Relaxed crystal structures

EuRhCu4 (P-6m2), relaxed in r2SCAN:
{"group": "P-6m2", "cell": {"a": 5.091, "c": 4.121}, "sites": [["Eu", "1a", 0, 0, 0], ["Rh", "1c", "1/3", "2/3", 0], ["Cu", "1e", "2/3", "1/3", 0], ["Cu", "3k", 0.5031, 0.4969, 0.5]]}

IrCu (P-6m2), relaxed in r2SCAN:
{"group": "P-6m2", "cell": {"a": 2.668, "c": 4.283}, "sites": [["Cu", "1a", 0, 0, 0], ["Ir", "1d", "1/3", "2/3", 0.5]]}

Ir5Cu3 (P-6m2), relaxed in r2SCAN:
{"group": "P-6m2", "cell": {"a": 2.695, "c": 17.073}, "sites": [["Ir", "1a", 0, 0, 0], ["Ir", "2h", "1/3", "2/3", 0.1311], ["Ir", "2i", "2/3", "1/3", 0.2599], ["Cu", "2g", 0, 0, 0.3846], ["Cu", "1d", "1/3", "2/3", 0.5]]}

OsIr4Cu3 (P-6m2), relaxed in r2SCAN:
{"group": "P-6m2", "cell": {"a": 2.696, "c": 17.037}, "sites": [["Os", "1a", 0, 0, 0], ["Ir", "2h", "1/3", "2/3", 0.1274], ["Ir", "2i", "2/3", "1/3", 0.2595], ["Cu", "2g", 0, 0, 0.3843], ["Cu", "1d", "1/3", "2/3", 0.5]]}

Ir2Cu (P-6m2), relaxed in r2SCAN:
{"group": "P-6m2", "cell": {"a": 2.694, "c": 12.915}, "sites": [["Cu", "1a", 0, 0, 0], ["Ir", "2h", "1/3", "2/3", 0.1651], ["Ir", "2i", "2/3", "1/3", 0.334], ["Cu", "1d", "1/3", "2/3", 0.5]]}

Ir3Pt2Cu3 (P-6m2), relaxed in r2SCAN:
{"group": "P-6m2", "cell": {"a": 2.711, "c": 17.167}, "sites": [["Ir", "1a", 0, 0, 0], ["Ir", "2h", "1/3", "2/3", 0.1281], ["Cu", "2i", "2/3", "1/3", 0.2509], ["Pt", "2g", 0, 0, 0.3752], ["Cu", "1d", "1/3", "2/3", 0.5]]}

Os3Ir2Cu3 (P-6m2), relaxed in r2SCAN:
{"group": "P-6m2", "cell": {"a": 2.709, "c": 16.839}, "sites": [["Os", "1a", 0, 0, 0], ["Os", "2h", "1/3", "2/3", 0.1274], ["Ir", "2g", 0, 0, 0.2564], ["Cu", "2i", "2/3", "1/3", 0.3835], ["Cu", "1d", "1/3", "2/3", 0.5]]}

Os5Cu3 (P-6m2), relaxed in r2SCAN:
{"group": "P-6m2", "cell": {"a": 2.705, "c": 16.894}, "sites": [["Os", "1a", 0, 0, 0], ["Os", "2h", "1/3", "2/3", 0.129], ["Os", "2g", 0, 0, 0.2547], ["Cu", "2i", "2/3", "1/3", 0.383], ["Cu", "1d", "1/3", "2/3", 0.5]]}

Re4Cu3C (P-6m2), relaxed in r2SCAN:
{"group": "P-6m2", "cell": {"a": 2.776, "c": 15.25}, "sites": [["C", "1a", 0, 0, 0], ["Re", "2h", "1/3", "2/3", 0.0922], ["Re", "2g", 0, 0, 0.2324], ["Cu", "2i", "2/3", "1/3", 0.3737], ["Cu", "1d", "1/3", "2/3", 0.5]]}

Os3Ir2Cu3 (R3m), relaxed in r2SCAN:
{"group": "R3m", "cell": {"a": 2.709, "c": 50.496}, "sites": [["Os", "3a", 0, 0, 0], ["Os", "3a", 0, 0, 0.7092], ["Ir", "3a", 0, 0, 0.0855], ["Cu", "3a", 0, 0, 0.7946], ["Cu", "3a", 0, 0, 0.5], ["Cu", "3a", 0, 0, 0.2054], ["Ir", "3a", 0, 0, 0.9144], ["Os", "3a", 0, 0, 0.6242]]}
